Relaxed crystal structures

KYS2 (R-3m), relaxed in HSEsol:
{"group": "R-3m", "cell": {"a": 4.004, "c": 21.713}, "sites": [["K", "3a", 0, 0, 0], ["Y", "3b", 0, 0, 0.5], ["S", "6c", 0, 0, 0.2343]]}

KAu3S2 (R-3m), relaxed in HSEsol:
{"group": "R-3m", "cell": {"a": 6.024, "c": 32.64}, "sites": [["K", "6c", 0, 0, 0.0744], ["Au", "9e", 0.5, 0, 0], ["Au", "9d", 0.5, 0, 0.5], ["S", "6c", 0, 0, 0.3804], ["S", "6c", 0, 0, 0.2138]]}
